Relaxed structures from a DFT study of these cases:
- tetrakis(dimethylamido)hafnium adsorbed on a full inhibitor layer of acetylacetone (enol) (bound by Hacac → C5H7O2* + ½ H2; 2.7 per nm²), less one molecule per cell, on bare W(110)
- the reaction [C5H7O2]* + Hf(NMe2)4 → NMe2* + [C5H7O2]Hf(NMe2)3* (Hf(NMe2)4 = tetrakis(dimethylamido)hafnium) at a full inhibitor layer of acetylacetone (enol) (bound by Hacac → C5H7O2* + ½ H2; 2.7 per nm²) on bare W(110)
- the reaction Hf(NMe2)4 → Hf(NMe2)3* + NMe2* (Hf(NMe2)4 = tetrakis(dimethylamido)hafnium) at a full inhibitor layer of acetylacetone (enol) (bound by Hacac → C5H7O2* + ½ H2; 2.7 per nm²) on bare W(110)
- the reaction Hf(NMe2)4 → C8H23HfN4* + H* (by C-H scission; Hf(NMe2)4 = tetrakis(dimethylamido)hafnium) at a full inhibitor layer of acetylacetone (enol) (bound by Hacac → C5H7O2* + ½ H2; 2.7 per nm²), less one molecule per cell, on bare W(110)
- the reaction Hf(NMe2)4 → C8H23HfN4* + H* (by C-H scission; Hf(NMe2)4 = tetrakis(dimethylamido)hafnium) at a full inhibitor layer of acetylacetone (enol) (bound by Hacac → C5H7O2* + ½ H2; 2.7 per nm²) on bare W(110)
- tetrakis(dimethylamido)hafnium adsorbed on a full inhibitor layer of acetylacetone (enol) (bound by Hacac → C5H7O2* + ½ H2; 2.7 per nm²) on bare W(110)

They can include metastable forms and reference structures, such as a clean host or a free molecule. Learned potentials proposed many of the starting structures, and made any amorphous part.

A slab (C28H52HfN4O8W84), relaxed in r2SCAN+rVV10 with the first 42 atoms held:
177
Lattice="12.9382 0 0 -5.9863 11.47 0 0 0 30" pbc="T T F"
W 3.862 0.273 6
W 11.586 0.819 6
W 6.373 1.365 6
W 1.159 1.912 6
W 8.883 2.458 6
W 3.669 3.004 6
W -1.545 3.55 6
W 6.179 4.096 6
W 0.965 4.643 6
W 8.69 5.189 6
W 3.476 5.735 6
W -1.738 6.281 6
W 5.986 6.827 6
W 0.772 7.374 6
W 8.497 7.92 6
W 3.283 8.466 6
W -1.931 9.012 6
W 5.793 9.558 6
W 0.579 10.104 6
W -4.635 10.651 6
W 3.09 11.197 6
W 0 0 8.235
W 7.724 0.546 8.235
W 2.51 1.092 8.235
W 10.235 1.639 8.235
W 5.021 2.185 8.235
W -0.193 2.731 8.235
W 7.531 3.277 8.235
W 2.317 3.823 8.235
W 10.042 4.37 8.235
W 4.828 4.916 8.235
W -0.386 5.462 8.235
W 7.338 6.008 8.235
W 2.124 6.554 8.235
W -3.09 7.101 8.235
W 4.635 7.647 8.235
W -0.579 8.193 8.235
W 7.145 8.739 8.235
W 1.931 9.285 8.235
W -3.283 9.832 8.235
W 4.441 10.378 8.235
W -0.772 10.924 8.235
W 11.598 0.827 10.449
W 8.669 5.191 10.444
W 0.752 7.374 10.432
W -1.921 8.997 10.448
W 5.782 9.562 10.439
W 3.842 0.278 10.464
W 6.368 1.347 10.517
W 1.154 1.893 10.5
W 8.861 2.456 10.465
W 3.655 3.009 10.47
W -1.541 3.531 10.496
W 6.164 4.063 10.492
W 0.945 4.643 10.464
W 3.476 5.715 10.51
W -1.752 6.259 10.463
W 5.98 6.821 10.467
W 8.517 7.924 10.491
W 3.268 8.443 10.458
W 0.599 10.115 10.482
W -4.638 10.632 10.52
W 3.102 11.187 10.45
W 4.44 10.299 12.53
W 2.522 1.037 12.617
W 7.56 3.255 12.637
W -0.388 5.466 12.627
W 7.356 5.966 12.591
W 2.066 6.569 12.642
W -0.572 8.143 12.564
W -0.812 10.884 12.647
W 7.865 0.51 12.707
W 10.211 1.597 12.655
W -0.135 2.777 12.726
W 2.267 3.788 12.714
W 9.982 4.364 12.667
W 4.917 4.951 12.717
W -3.096 7.094 12.679
W 4.671 7.617 12.678
W 7.051 8.699 12.654
W 1.893 9.278 12.671
W -3.162 9.789 12.728
W 4.979 2.106 12.809
W 6.901 11.389 12.821
O 11.974 1.492 14.136
O 7.501 1.899 14.248
O 4.13 3.728 14.161
O -0.606 4.192 14.292
O 4.549 6.39 14.349
O -3.542 8.43 14.319
O 1.496 10.641 14.318
O -3.621 11.177 14.265
C 2.367 5.319 14.619
C 3.167 6.559 14.628
C 8.013 8.437 14.648
C 5.508 0.555 14.742
C 10.68 1.646 14.733
C 6.147 1.882 14.693
C 10.231 3.026 14.745
C -1.976 4.284 14.684
C 0.113 10.69 14.651
C 2.849 3.935 14.768
C 7.414 9.745 14.821
C -4.96 11.093 14.753
H 1.43 5.425 15.162
H 7.885 6.351 15.161
H 4.59 0.545 15.326
H 9.274 3.116 15.253
H -0.023 8.664 15.356
H 6.494 9.705 15.395
H -1.737 6.23 15.548
H 4.631 11.142 15.544
C 7.621 7.332 15.589
H 3.426 8.47 15.578
H 0.816 1.542 15.703
H 6.275 3.773 15.701
C -0.283 9.676 15.689
C 10.325 0.69 15.823
C -2.129 5.248 15.828
H 6.542 7.332 15.757
C 2.975 7.496 15.791
H 9.241 0.693 15.948
C 6.065 2.726 15.933
H -1.36 9.705 15.857
C 0.848 0.488 15.967
H 2.941 2.209 16.03
H 1.914 7.649 15.99
C 2.674 3.264 16.086
H 9.759 5.364 16.096
H 5.091 2.666 16.408
H 1.631 3.342 16.391
H -0.074 0.237 16.488
H 6.817 2.368 16.647
H 8.143 7.42 16.553
H 0.235 9.87 16.638
H 1.682 0.321 16.655
H -1.584 4.888 16.711
H 3.447 7.081 16.691
H 10.792 0.951 16.781
H 3.288 3.753 16.853
H -3.518 9.401 16.988
H 7.816 4.783 17.171
H 5.398 5.519 17.162
H 6.045 8.689 17.609
H -2.218 7.392 17.738
C -3.78 9.553 18.048
H -4.753 10.049 18.081
H 4.42 8.99 18.229
H 5.613 10.305 18.193
C 7.772 4.849 18.269
C 5.471 5.523 18.262
C 5.483 9.228 18.386
H -3.037 10.252 18.467
H 7.531 3.843 18.645
H 5.146 4.53 18.611
H 8.779 5.098 18.621
H 4.759 6.259 18.644
N 6.808 5.83 18.717
C -2.533 7.645 18.762
N -3.818 8.31 18.783
H -1.745 8.279 19.198
H -2.561 6.718 19.344
Hf 7.456 7.508 19.671
N 5.936 8.849 19.71
H 4.107 9.259 20.681
H 5.269 10.593 20.701
C 5.178 9.497 20.754
N 8.003 6.942 21.546
H 7.013 5.097 21.62
H 5.532 9.175 21.734
H -3.753 8.668 21.775
C 7.687 5.704 22.227
C -4.016 7.756 22.319
H 8.591 5.11 22.43
H -3.08 7.217 22.535
H 7.2 5.89 23.195
H 8.489 8.054 23.285

A slab (C28H52HfN4O8W84), relaxed in r2SCAN+rVV10 with the first 42 atoms held:
177
Lattice="12.9382 0 0 -5.9863 11.47 0 0 0 30" pbc="T T F"
W 3.862 0.273 6
W 11.586 0.819 6
W 6.373 1.365 6
W 1.159 1.912 6
W 8.883 2.458 6
W 3.669 3.004 6
W -1.545 3.55 6
W 6.179 4.096 6
W 0.965 4.643 6
W 8.69 5.189 6
W 3.476 5.735 6
W -1.738 6.281 6
W 5.986 6.827 6
W 0.772 7.374 6
W 8.497 7.92 6
W 3.283 8.466 6
W -1.931 9.012 6
W 5.793 9.558 6
W 0.579 10.104 6
W -4.635 10.651 6
W 3.09 11.197 6
W 0 0 8.235
W 7.724 0.546 8.235
W 2.51 1.092 8.235
W 10.235 1.639 8.235
W 5.021 2.185 8.235
W -0.193 2.731 8.235
W 7.531 3.277 8.235
W 2.317 3.823 8.235
W 10.042 4.37 8.235
W 4.828 4.916 8.235
W -0.386 5.462 8.235
W 7.338 6.008 8.235
W 2.124 6.554 8.235
W -3.09 7.101 8.235
W 4.635 7.647 8.235
W -0.579 8.193 8.235
W 7.145 8.739 8.235
W 1.931 9.285 8.235
W -3.283 9.832 8.235
W 4.441 10.378 8.235
W -0.772 10.924 8.235
W 11.599 0.827 10.449
W 8.668 5.191 10.445
W 0.753 7.373 10.432
W -1.921 8.996 10.449
W 5.781 9.562 10.439
W 3.841 0.277 10.465
W 6.367 1.346 10.517
W 1.154 1.893 10.499
W 8.86 2.456 10.465
W 3.655 3.007 10.469
W -1.542 3.531 10.496
W 6.163 4.063 10.494
W 0.945 4.643 10.465
W 3.476 5.714 10.51
W -1.753 6.259 10.463
W 5.98 6.821 10.468
W 8.516 7.923 10.491
W 3.268 8.443 10.458
W 0.599 10.115 10.483
W -4.637 10.632 10.517
W 3.103 11.188 10.451
W 4.439 10.299 12.53
W 2.522 1.033 12.62
W 7.559 3.255 12.636
W -0.385 5.467 12.625
W 7.357 5.965 12.592
W 2.067 6.569 12.642
W -0.571 8.144 12.564
W -0.811 10.884 12.645
W 7.864 0.511 12.709
W 10.208 1.602 12.658
W -0.135 2.777 12.725
W 2.268 3.783 12.716
W 9.982 4.362 12.67
W 4.915 4.952 12.717
W -3.096 7.094 12.679
W 4.67 7.618 12.679
W 7.052 8.699 12.654
W 1.894 9.277 12.673
W -3.164 9.788 12.727
W 4.978 2.103 12.812
W 6.904 11.389 12.82
O 11.978 1.489 14.133
O 7.494 1.897 14.248
O 4.126 3.728 14.16
O -0.606 4.19 14.288
O 4.546 6.388 14.348
O -3.543 8.428 14.319
O 1.495 10.639 14.319
O -3.6 11.175 14.273
C 2.364 5.319 14.616
C 3.164 6.559 14.629
C 8.012 8.443 14.648
C 5.504 0.55 14.744
C 10.683 1.641 14.732
C 6.141 1.879 14.697
C 10.233 3.021 14.742
C -1.976 4.282 14.682
C 0.112 10.688 14.652
C -4.943 11.1 14.749
C 2.845 3.935 14.769
C 7.421 9.756 14.822
H 1.427 5.426 15.159
H 7.876 6.36 15.172
H 4.584 0.539 15.326
H 9.276 3.109 15.252
H -0.024 8.659 15.351
H 6.503 9.722 15.401
H 4.636 11.136 15.537
H -1.717 6.221 15.551
C 7.614 7.344 15.593
H 3.421 8.465 15.59
H 0.836 1.556 15.684
H 6.266 3.769 15.706
C -0.286 9.671 15.686
C 10.33 0.683 15.82
C -2.126 5.244 15.827
H 6.535 7.349 15.758
C 2.972 7.489 15.797
H 9.247 0.684 15.948
C 6.06 2.721 15.938
H -1.363 9.699 15.852
C 0.86 0.505 15.957
H 1.911 7.639 15.997
H 2.949 2.222 16.051
C 2.678 3.277 16.095
H 9.762 5.376 16.085
H 5.086 2.659 16.413
H 1.635 3.354 16.404
H -0.068 0.263 16.471
H 8.134 7.436 16.558
H 0.23 9.863 16.637
H 1.688 0.338 16.653
H 6.812 2.365 16.653
H -1.594 4.875 16.714
H 3.444 7.068 16.694
H 10.799 0.94 16.778
H 3.293 3.777 16.853
H -3.473 9.389 16.952
H 7.847 4.779 17.178
H 5.442 5.542 17.164
H 6.056 8.719 17.636
H -2.16 7.396 17.724
C -3.74 9.552 18.009
H -4.72 10.034 18.031
H 5.677 10.34 18.24
C 7.812 4.857 18.276
C 5.515 5.542 18.264
H 4.455 9.052 18.306
C 5.528 9.265 18.432
H -3.01 10.269 18.421
H 5.188 4.548 18.608
H 8.822 5.108 18.617
H 7.573 3.854 18.664
N 6.853 5.843 18.722
H 4.805 6.278 18.65
C -2.472 7.664 18.745
N -3.764 8.318 18.761
H -1.687 8.313 19.165
H -2.49 6.748 19.344
Hf 7.523 7.517 19.67
N 6.013 8.869 19.739
H 5.436 10.635 20.748
H 4.241 9.332 20.791
C 5.32 9.543 20.812
N 8.086 6.937 21.534
H 7.047 5.121 21.624
H -3.65 8.65 21.753
H 5.709 9.216 21.777
C 7.732 5.718 22.229
C -3.928 7.747 22.305
H 8.619 5.103 22.447
H -3.001 7.198 22.532
H 7.242 5.928 23.191
H 8.575 8.06 23.265

A slab (C20H28O8W84), relaxed in r2SCAN+rVV10 with the first 42 atoms held:
140
Lattice="12.9382 0 0 -5.9863 11.47 0 0 0 25" pbc="T T F"
W 3.862 0.273 6
W 11.586 0.819 6
W 6.373 1.365 6
W 1.159 1.912 6
W 8.883 2.458 6
W 3.669 3.004 6
W -1.545 3.55 6
W 6.179 4.096 6
W 0.965 4.643 6
W 8.69 5.189 6
W 3.476 5.735 6
W -1.738 6.281 6
W 5.986 6.827 6
W 0.772 7.374 6
W 8.497 7.92 6
W 3.283 8.466 6
W -1.931 9.012 6
W 5.793 9.558 6
W 0.579 10.104 6
W -4.635 10.651 6
W 3.09 11.197 6
W 0 0 8.235
W 7.724 0.546 8.235
W 2.51 1.092 8.235
W 10.235 1.639 8.235
W 5.021 2.185 8.235
W -0.193 2.731 8.235
W 7.531 3.277 8.235
W 2.317 3.823 8.235
W 10.042 4.37 8.235
W 4.828 4.916 8.235
W -0.386 5.462 8.235
W 7.338 6.008 8.235
W 2.124 6.554 8.235
W -3.09 7.101 8.235
W 4.635 7.647 8.235
W -0.579 8.193 8.235
W 7.145 8.739 8.235
W 1.931 9.285 8.235
W -3.283 9.832 8.235
W 4.441 10.378 8.235
W -0.772 10.924 8.235
W 8.668 5.19 10.444
W 0.753 7.374 10.432
W -1.921 8.997 10.449
W 5.782 9.562 10.439
W 3.103 11.187 10.449
W 3.841 0.277 10.465
W 11.6 0.826 10.451
W 6.367 1.346 10.514
W 1.153 1.894 10.5
W 8.861 2.457 10.465
W 3.654 3.009 10.469
W -1.541 3.531 10.497
W 6.162 4.062 10.492
W 0.945 4.643 10.464
W 3.475 5.715 10.51
W -1.753 6.259 10.463
W 5.98 6.819 10.467
W 8.516 7.924 10.492
W 3.267 8.443 10.459
W 0.598 10.116 10.482
W -4.637 10.632 10.52
W 4.44 10.302 12.531
W 2.518 1.034 12.619
W 7.557 3.255 12.636
W -0.387 5.466 12.626
W 7.355 5.962 12.59
W 2.063 6.569 12.645
W -0.57 8.148 12.562
W 7.861 0.513 12.703
W 10.209 1.597 12.655
W -0.134 2.774 12.727
W 2.267 3.786 12.715
W 9.982 4.364 12.672
W 4.913 4.953 12.715
W -3.095 7.092 12.678
W 4.669 7.619 12.679
W 7.051 8.692 12.657
W 1.893 9.28 12.673
W -3.159 9.788 12.732
W -0.812 10.887 12.65
W 4.98 2.107 12.808
W 6.906 11.382 12.829
O 11.994 1.49 14.145
O 4.123 3.725 14.158
O 7.515 1.904 14.253
O -0.611 4.196 14.29
O 4.535 6.387 14.343
O -3.541 8.423 14.315
O 1.496 10.65 14.317
O -3.619 11.171 14.269
C 2.359 5.311 14.619
C 3.153 6.555 14.629
C 8.014 8.423 14.648
C 5.511 0.574 14.739
C 10.696 1.636 14.73
C 6.159 1.901 14.69
C 10.236 3.01 14.741
C -1.984 4.277 14.684
C 0.114 10.706 14.652
C 2.843 3.929 14.767
C 7.408 9.733 14.799
C -4.959 11.08 14.757
H 9.278 3.091 15.246
H 1.42 5.413 15.161
H 4.596 0.567 15.328
H 7.914 6.361 15.259
H -0.01 8.685 15.363
H 6.492 9.69 15.381
H 4.637 11.125 15.517
H -1.786 6.219 15.58
C 7.638 7.355 15.638
H 3.399 8.461 15.592
H 6.303 3.794 15.703
C -0.275 9.695 15.696
C 10.331 0.67 15.807
H 0.861 1.493 15.784
C -2.145 5.22 15.844
H 6.562 7.356 15.811
C 2.965 7.479 15.802
H 9.246 0.673 15.925
C 6.075 2.748 15.932
H -1.352 9.718 15.867
C 0.849 0.429 16.002
H 2.935 2.197 16.023
H 1.905 7.615 16.015
C 2.664 3.252 16.081
H 9.743 5.298 16.126
H 5.094 2.701 16.39
H 1.619 3.326 16.38
H -0.097 0.191 16.483
H 8.162 7.506 16.592
H 0.248 9.895 16.642
H 1.655 0.197 16.708
H 6.81 2.377 16.656
H -1.578 4.857 16.712
H 3.452 7.062 16.693
H 10.793 0.918 16.771
H 3.271 3.738 16.854

A slab (C28H52HfN4O8W84), relaxed in r2SCAN+rVV10 with the first 42 atoms held:
177
Lattice="12.9382 0 0 -5.9863 11.47 0 0 0 30" pbc="T T F"
W 3.862 0.273 6
W 11.586 0.819 6
W 6.373 1.365 6
W 1.159 1.912 6
W 8.883 2.458 6
W 3.669 3.004 6
W -1.545 3.55 6
W 6.179 4.096 6
W 0.965 4.643 6
W 8.69 5.189 6
W 3.476 5.735 6
W -1.738 6.281 6
W 5.986 6.827 6
W 0.772 7.374 6
W 8.497 7.92 6
W 3.283 8.466 6
W -1.931 9.012 6
W 5.793 9.558 6
W 0.579 10.104 6
W -4.635 10.651 6
W 3.09 11.197 6
W 0 0 8.235
W 7.724 0.546 8.235
W 2.51 1.092 8.235
W 10.235 1.639 8.235
W 5.021 2.185 8.235
W -0.193 2.731 8.235
W 7.531 3.277 8.235
W 2.317 3.823 8.235
W 10.042 4.37 8.235
W 4.828 4.916 8.235
W -0.386 5.462 8.235
W 7.338 6.008 8.235
W 2.124 6.554 8.235
W -3.09 7.101 8.235
W 4.635 7.647 8.235
W -0.579 8.193 8.235
W 7.145 8.739 8.235
W 1.931 9.285 8.235
W -3.283 9.832 8.235
W 4.441 10.378 8.235
W -0.772 10.924 8.235
W 8.666 5.19 10.443
W 0.753 7.376 10.437
W 5.783 9.562 10.44
W 3.84 0.275 10.467
W 11.6 0.829 10.45
W 6.366 1.347 10.515
W 1.154 1.895 10.504
W 8.859 2.457 10.463
W 3.653 3.007 10.473
W -1.54 3.535 10.496
W 6.158 4.062 10.491
W 0.947 4.642 10.457
W 3.473 5.715 10.507
W -1.754 6.26 10.468
W 5.979 6.82 10.465
W 8.516 7.923 10.487
W 3.269 8.445 10.457
W -1.92 9 10.452
W 0.598 10.116 10.481
W -4.636 10.632 10.52
W 3.104 11.188 10.45
W 4.443 10.299 12.529
W 2.525 1.031 12.625
W 7.553 3.251 12.637
W -0.378 5.438 12.644
W 7.349 5.95 12.587
W 2.083 6.573 12.638
W -0.56 8.161 12.571
W 7.063 8.692 12.647
W 7.866 0.512 12.705
W 10.212 1.595 12.655
W -0.141 2.788 12.734
W 2.257 3.791 12.718
W 9.975 4.347 12.665
W 4.904 4.952 12.714
W -3.134 7.088 12.683
W 4.672 7.62 12.678
W 1.893 9.275 12.672
W -3.168 9.789 12.742
W -0.811 10.88 12.656
W 4.984 2.104 12.803
W 6.906 11.381 12.826
H -1.332 6.868 13.691
O 11.994 1.487 14.144
O 4.118 3.729 14.164
O 7.52 1.907 14.26
O -0.591 4.188 14.342
O -3.562 8.408 14.345
O 1.518 10.657 14.326
O -3.608 11.166 14.296
O 4.553 6.394 14.356
C 2.369 5.331 14.621
C 3.172 6.568 14.629
C 7.988 8.43 14.648
C 5.519 0.578 14.733
C 10.69 1.632 14.724
C 6.162 1.906 14.688
C 10.227 3.011 14.702
C -1.977 4.276 14.672
C 0.135 10.713 14.651
C 2.84 3.944 14.769
C 7.401 9.742 14.817
C -4.957 11.086 14.759
H 9.264 3.093 15.199
H 1.429 5.441 15.157
H 7.828 6.344 15.168
H 4.604 0.567 15.323
H 0.009 8.703 15.396
H 6.475 9.709 15.382
H -1.769 6.189 15.615
C 7.546 7.329 15.572
H 3.434 8.474 15.587
H 4.636 11.143 15.563
H 6.289 3.8 15.697
H 6.462 7.34 15.696
C -0.249 9.721 15.712
C 10.333 0.695 15.827
H 0.846 1.511 15.765
C -2.176 5.2 15.842
C 2.979 7.501 15.795
H 9.248 0.702 15.948
C 6.073 2.752 15.93
H -1.324 9.763 15.882
C 0.843 0.45 15.996
H 2.923 2.215 16.028
H 1.917 7.66 15.985
C 2.652 3.27 16.083
H 9.7 5.306 16.068
H 5.091 2.697 16.391
H 1.602 3.344 16.371
H -0.101 0.21 16.482
H 8.03 7.431 16.556
H 1.655 0.242 16.705
H 6.815 2.389 16.654
H -1.664 4.807 16.732
H 3.44 7.078 16.699
H 0.274 9.937 16.656
H 10.798 0.968 16.784
H -2.484 7.944 16.794
H 3.253 3.758 16.863
H -3.419 9.533 17.032
H 0.558 5.784 17.368
H 9.22 3.271 17.476
H -0.355 7.291 17.519
C -3.022 8.614 17.454
H 7.421 5.022 17.623
C 0.195 6.534 18.087
C 9.46 3.5 18.523
H 1.076 7.027 18.523
H 10.526 3.306 18.667
C 7.731 5.166 18.668
N -3.229 8.28 18.721
N 9.141 4.872 18.856
H 7.511 6.208 18.932
N -0.64 5.934 19.11
H 7.93 9.354 19.073
H 8.895 2.797 19.151
H 0.44 4.121 19.257
H 7.098 4.522 19.295
Hf -2.587 6.366 19.441
C -4.012 9.227 19.51
H -3.523 10.207 19.527
C 0.084 4.948 19.888
H 0.965 5.388 20.379
H -4.118 8.865 20.532
H -0.556 4.525 20.668
N -2.859 6.418 21.44
H -1.285 7.82 21.487
H 8.547 5.028 21.732
C -1.961 7.292 22.171
C 9.195 5.683 22.315
H -2.51 8.054 22.743
H 8.561 6.358 22.907
H -1.334 6.733 22.881
H 9.757 5.061 23.028

A slab (C28H52HfN4O8W84), relaxed in r2SCAN+rVV10 with the first 42 atoms held:
177
Lattice="12.9382 0 0 -5.9863 11.47 0 0 0 30" pbc="T T F"
W 3.862 0.273 6
W 11.586 0.819 6
W 6.373 1.365 6
W 1.159 1.912 6
W 8.883 2.458 6
W 3.669 3.004 6
W -1.545 3.55 6
W 6.179 4.096 6
W 0.965 4.643 6
W 8.69 5.189 6
W 3.476 5.735 6
W -1.738 6.281 6
W 5.986 6.827 6
W 0.772 7.374 6
W 8.497 7.92 6
W 3.283 8.466 6
W -1.931 9.012 6
W 5.793 9.558 6
W 0.579 10.104 6
W -4.635 10.651 6
W 3.09 11.197 6
W 0 0 8.235
W 7.724 0.546 8.235
W 2.51 1.092 8.235
W 10.235 1.639 8.235
W 5.021 2.185 8.235
W -0.193 2.731 8.235
W 7.531 3.277 8.235
W 2.317 3.823 8.235
W 10.042 4.37 8.235
W 4.828 4.916 8.235
W -0.386 5.462 8.235
W 7.338 6.008 8.235
W 2.124 6.554 8.235
W -3.09 7.101 8.235
W 4.635 7.647 8.235
W -0.579 8.193 8.235
W 7.145 8.739 8.235
W 1.931 9.285 8.235
W -3.283 9.832 8.235
W 4.441 10.378 8.235
W -0.772 10.924 8.235
W 8.666 5.19 10.443
W 0.753 7.376 10.436
W 5.784 9.561 10.442
W 3.839 0.275 10.464
W 11.6 0.829 10.452
W 6.366 1.346 10.516
W 1.152 1.895 10.503
W 8.859 2.456 10.464
W 3.653 3.008 10.47
W -1.541 3.534 10.497
W 6.158 4.061 10.493
W 0.946 4.642 10.456
W 3.473 5.715 10.508
W -1.754 6.26 10.468
W 5.979 6.819 10.466
W 8.516 7.922 10.488
W 3.269 8.445 10.458
W -1.92 8.998 10.451
W 0.599 10.115 10.48
W -4.637 10.631 10.52
W 3.104 11.188 10.451
W 4.443 10.3 12.53
W 2.52 1.036 12.617
W 7.553 3.25 12.638
W -0.378 5.441 12.642
W 7.349 5.95 12.589
W 2.079 6.573 12.639
W -0.561 8.163 12.57
W 7.063 8.688 12.649
W -0.815 10.881 12.649
W 7.865 0.51 12.708
W 10.21 1.597 12.659
W -0.141 2.788 12.737
W 2.259 3.795 12.717
W 9.972 4.346 12.667
W 4.903 4.953 12.715
W -3.133 7.088 12.684
W 4.672 7.62 12.68
W 1.893 9.275 12.672
W -3.17 9.789 12.74
W 4.977 2.102 12.803
W 6.902 11.378 12.831
H -1.332 6.868 13.689
O 11.989 1.492 14.142
O 4.104 3.728 14.156
O 7.501 1.902 14.255
O -0.599 4.187 14.328
O -3.554 8.412 14.339
O 1.509 10.653 14.323
O -3.641 11.164 14.273
O 4.546 6.392 14.352
C 2.362 5.333 14.624
C 3.167 6.568 14.635
C 0.126 10.704 14.645
C 5.505 0.565 14.731
C 10.688 1.638 14.729
C 6.143 1.896 14.689
C 10.224 3.016 14.71
C -1.982 4.282 14.678
C 8 8.42 14.659
C 2.829 3.946 14.771
C 7.401 9.721 14.833
C -4.977 11.068 14.769
H 9.266 3.097 15.217
H 1.424 5.446 15.165
H 7.866 6.33 15.176
H 4.589 0.549 15.319
H 0.044 8.691 15.376
H 6.476 9.678 15.4
H -1.761 6.194 15.644
C 7.57 7.311 15.581
H 3.421 8.477 15.594
H 4.638 11.149 15.571
H 6.296 3.777 15.716
H 6.485 7.308 15.692
C -0.27 9.695 15.684
C 10.333 0.702 15.833
H 0.852 1.492 15.781
C 2.981 7.497 15.804
H -1.354 9.688 15.797
C 6.052 2.733 15.935
C -2.167 5.2 15.852
C 0.838 0.429 16.006
H 9.249 0.708 15.956
H 2.906 2.213 16.025
H 1.921 7.64 16.016
C 2.641 3.268 16.083
H 9.713 5.305 16.094
H 5.061 2.696 16.377
H 1.593 3.349 16.374
H 12.832 0.197 16.494
H 8.026 7.414 16.574
H 1.65 0.196 16.708
H 6.77 2.349 16.67
H -1.652 4.803 16.736
H 3.463 7.078 16.698
H 0.198 9.923 16.653
H 10.799 0.979 16.788
H 3.245 3.751 16.862
H -2.857 8.356 16.912
H 8.595 3.658 17.434
H 0.25 6.096 17.493
H -0.475 7.712 17.591
H 6.744 5.335 17.684
C -3 8.988 17.79
H -2.464 9.935 17.818
C -0.142 6.86 18.185
C 8.918 3.946 18.445
H 9.995 3.785 18.506
N -4.03 8.737 18.627
N 8.585 5.321 18.74
C 7.15 5.548 18.683
H 0.704 7.191 18.808
H -5.211 10.452 18.817
H 6.911 6.592 18.916
N -1.227 6.345 18.985
H 8.426 3.257 19.149
H -0.463 4.373 19.148
Hf -3.18 6.886 19.251
H 6.613 4.912 19.402
C -4.538 9.833 19.422
C -0.796 5.212 19.782
H -3.73 10.484 19.783
H 7.848 9.45 20.28
H -1.61 4.842 20.415
H 0.044 5.472 20.445
H -1.947 8.534 21.156
N -3.421 7.034 21.257
H 8.107 5.554 21.683
C -2.558 8.004 21.899
C 8.733 6.28 22.204
H -3.133 8.765 22.448
H -1.863 7.534 22.61
H 8.076 6.933 22.798
H 9.369 5.732 22.916
